Relaxed surfaces of CaMnB4 (P4/mmm)

Miller indices refer to the conventional cell with roughly a = 4.2 Å, c = 3.4 Å. A slab's termination, or an adsorbate's site, needn't be the most stable one. Unless it was free, the lattice is the bulk crystal's, which may come from another functional.

A (111) slab (24 B, 6 Ca and 6 Mn atoms), relaxed in r2SCAN:
36
Lattice="5.5462 0 0 -2.2542 5.0674 0 0 0 27.4323" pbc="T T F"
B 3.502 0.365 7.759
B 4.382 1.719 7.759
Ca 1.638 2.539 7.925
Mn -2.241 5.059 7.929
B -1.11 3.251 8.411
B -0.129 4.761 8.411
B 1.124 0.336 9.807
B 3.441 3.904 9.807
Mn 0.013 3.595 10.243
Ca 3.892 1.075 10.353
B 1.131 1.792 10.729
B 2.114 3.306 10.729
B 0.142 2.437 12.099
B 1.124 3.947 12.099
Mn 2.247 2.143 12.574
Ca -1.64 4.668 12.554
B 3.378 0.331 13.034
B 4.363 1.846 13.034
B 2.401 0.966 14.403
B 3.385 2.481 14.403
Mn 4.517 0.669 14.863
Ca 0.603 3.211 14.883
B 1.075 0.375 15.338
B 3.386 3.932 15.338
B 0.087 1.02 16.708
B 2.395 4.574 16.708
Ca 2.872 1.737 17.084
Mn -1.049 4.285 17.194
B 0.094 2.476 17.63
B 1.068 3.976 17.63
B -0.907 3.119 19.026
B 0.074 4.629 19.026
Ca 5.126 0.273 19.512
Mn 1.204 2.821 19.509
B 2.382 1.093 19.678
B 3.261 2.447 19.678

A (210) slab (48 B, 12 Ca and 12 Mn atoms), relaxed in r2SCAN:
72
Lattice="7.0717 0 0 -3.5359 9.5545 0 0 0 26.4854" pbc="T T F"
Ca 3.536 1.19 7.572
B -0.763 8.398 8.246
B 0.763 8.398 8.246
Mn 3.536 3.95 8.403
Mn 0 1.761 8.532
B -0.826 3.782 8.496
B 0.826 3.782 8.496
B 1.907 2.681 9.113
B 5.165 2.681 9.113
B -1.91 8.998 9.212
B 1.91 8.998 9.212
Ca 0 6.177 9.427
Ca 3.536 6.791 9.481
B 1.906 4.358 9.649
B 5.165 4.358 9.649
B 1.756 1.142 9.843
B 5.316 1.142 9.843
Mn 0 9.323 10.17
Mn 0 0.031 10.328
B -1.855 8.415 10.971
B 1.855 8.415 10.971
B -1.776 5.165 11.161
B 1.776 5.165 11.161
Ca 3.536 2.784 11.305
Ca 0 2.926 11.324
B 1.788 0.532 11.505
B 5.283 0.532 11.505
B -1.784 6.866 11.712
B 1.784 6.866 11.712
Mn 3.536 5.698 12.3
Mn 0 5.755 12.326
B 1.765 4.595 12.868
B 5.307 4.595 12.868
B 1.786 1.33 13.049
B 5.286 1.33 13.049
Ca 0 8.623 13.221
Ca 3.536 8.573 13.257
B -1.786 6.311 13.429
B 1.786 6.311 13.429
B 1.765 3.046 13.61
B 5.306 3.046 13.61
Mn 0 1.886 14.152
Mn 3.536 1.943 14.178
B 1.784 0.775 14.766
B 5.288 0.775 14.766
B -1.788 7.109 14.972
B 1.788 7.109 14.972
Ca 0 4.715 15.154
Ca 3.536 4.856 15.173
B 1.776 2.476 15.317
B 5.296 2.476 15.317
B -1.681 8.781 15.507
B 1.681 8.781 15.507
Mn 0 7.61 16.15
Mn 3.536 7.873 16.308
B -1.756 6.499 16.635
B 1.756 6.499 16.635
B 1.906 3.282 16.829
B 5.165 3.282 16.829
Ca 3.536 0.85 16.997
Ca 0 1.464 17.051
B -1.626 8.198 17.266
B 1.626 8.198 17.266
B 1.907 4.96 17.364
B 5.165 4.96 17.364
Mn 0 5.88 17.945
B -0.826 3.859 17.982
B 0.826 3.859 17.982
Mn 3.536 3.691 18.075
B -2.773 8.798 18.232
B 2.773 8.798 18.232
Ca 3.536 6.451 18.906

A (100) slab (24 B, 6 Ca and 6 Mn atoms), relaxed in r2SCAN:
36
Lattice="5.5462 0 0 -1.0377 5.4482 0 0 0 27.8388" pbc="T T F"
Ca 0.608 4.086 7.8
B 1.127 1.361 8.644
B 3.382 4.086 8.644
Mn 5.381 0.136 9.515
Mn 2.42 2.587 9.513
B 2.053 0.435 9.737
B 0.202 2.288 9.737
B 4.465 3.35 9.737
B 2.299 4.822 9.737
B 1.128 1.362 10.898
B 3.381 4.085 10.898
Ca 3.9 1.362 11.849
Ca 0.609 4.086 11.773
B 1.127 1.362 12.655
B 3.382 4.086 12.655
B 2.118 0.559 13.919
B 0.137 2.165 13.919
Mn 2.235 2.74 13.919
B 4.356 3.263 13.919
B 2.408 4.909 13.919
Mn -1.018 5.432 13.919
B 1.127 1.362 15.184
B 3.382 4.086 15.184
Ca 3.9 1.362 15.99
Ca 0.609 4.086 16.066
B 1.128 1.362 16.94
B 3.381 4.085 16.94
B 2.053 0.435 18.102
B 0.202 2.288 18.102
B 4.465 3.35 18.102
B 2.299 4.822 18.102
Mn 5.381 0.136 18.324
Mn 2.42 2.587 18.326
B 1.127 1.361 19.194
B 3.382 4.086 19.194
Ca 0.608 4.086 20.039

A (201) slab (48 B, 12 Ca and 12 Mn atoms), relaxed in r2SCAN:
72
Lattice="8.5458 0 0 4.2729 8.2624 0 0 0 25.9915" pbc="T T F"
B 7.014 6.32 8.043
B 11.286 6.32 8.044
B 6.573 4.767 8.357
B 10.846 4.767 8.357
Mn 4.429 5.148 8.382
Mn 8.702 5.147 8.382
Ca 2.111 0.974 8.513
Ca 6.384 0.973 8.513
B 3.883 7.208 8.743
B 8.156 7.209 8.743
B 3.113 3.721 9.4
B 7.386 3.721 9.4
B 5.689 3.771 9.414
B 9.962 3.77 9.414
B 4.211 0.055 10.003
B 8.484 0.055 10.002
Mn 4.334 2.229 10.171
Mn 8.607 2.229 10.171
B 4.379 4.355 10.43
B 8.652 4.355 10.43
Ca 6.34 6.342 10.498
Ca 10.612 6.341 10.498
B 1.253 0.69 11.153
B 2.985 0.738 11.155
B 5.526 0.69 11.153
B 7.258 0.738 11.155
B 4.29 5.266 11.907
B 8.562 5.266 11.907
Ca 2.168 3.284 12.084
Ca 6.441 3.284 12.084
Mn 4.251 7.464 12.074
Mn 8.524 7.464 12.074
B 4.257 1.369 12.247
B 8.53 1.369 12.247
B 5.537 5.945 13.004
B 7.282 5.921 12.987
B 9.81 5.945 13.004
B 11.555 5.921 12.987
B 4.289 2.234 13.745
B 8.562 2.234 13.745
Ca 2.105 0.319 13.908
Ca 6.378 0.319 13.908
Mn 4.294 4.402 13.917
Mn 8.567 4.402 13.917
B 4.256 6.599 14.085
B 8.529 6.599 14.085
B 3.02 2.913 14.839
B 5.561 2.865 14.836
B 7.293 2.912 14.839
B 9.834 2.865 14.836
Ca 6.479 5.524 15.494
Ca 10.752 5.524 15.494
B 4.167 7.51 15.561
B 8.44 7.51 15.562
Mn 4.212 1.373 15.821
Mn 8.485 1.374 15.821
B 4.334 3.548 15.989
B 8.607 3.548 15.989
B 5.433 8.144 16.591
B 7.13 8.095 16.577
B 9.706 8.144 16.591
B 11.402 8.095 16.577
B 4.663 4.657 17.249
B 8.936 4.657 17.249
Ca 2.162 2.63 17.479
Ca 6.435 2.629 17.479
Mn 4.117 6.718 17.609
Mn 8.39 6.718 17.609
B 6.246 7.098 17.635
B 10.519 7.099 17.635
B 5.805 5.545 17.948
B 10.079 5.546 17.948
